Relaxed structures from a DFT study of a free-standing (001) film of 6 cation layers cut from monoclinic (P21/c) HfO2; with 1 × (3 O replaced by 2 N) on each face per 26 Å² cell

They can include metastable forms, forms that only their symmetry keeps from distorting, and reference structures, such as a clean host or a free molecule. Many lattices were held, and may come from another functional. Learned potentials proposed many of the starting structures, and made any amorphous part.

A film (12 Hf, 4 N and 18 O atoms), relaxed in r2SCAN+rVV10:
34
Lattice="5.0868 0 0 0 5.1829 0 0 0 28.9" pbc="T T F"
O 3.691 3.71 6.986
O 1.193 1.129 7.633
Hf 4.895 2.539 8.117
Hf 2.542 4.885 8.153
N 3.713 1.146 9.221
N 1.187 3.691 9.28
O 3.798 3.73 9.46
Hf 2.505 2.465 10.396
Hf 4.742 5.008 10.687
O 1.277 0.993 11.059
O 3.191 3.872 11.817
O 3.677 1.296 11.99
O 0.543 4.088 12.409
Hf 2.104 0.193 12.921
Hf 4.318 2.811 13.36
O 0.836 1.564 13.761
O 2.757 3.919 14.346
O 3.218 1.266 14.554
O 0.052 3.621 15.139
Hf 1.657 2.374 15.54
Hf 3.87 4.991 15.979
O 0.345 1.097 16.491
O 2.297 3.889 16.91
O 2.783 1.312 17.083
O 4.697 4.192 17.841
Hf 1.232 0.177 18.213
Hf 3.469 2.719 18.504
O 2.176 1.455 19.44
N 4.787 1.494 19.62
N 2.261 4.039 19.679
Hf 3.432 0.3 20.747
Hf 1.078 2.646 20.783
O 4.781 4.056 21.267
O 2.282 1.474 21.914
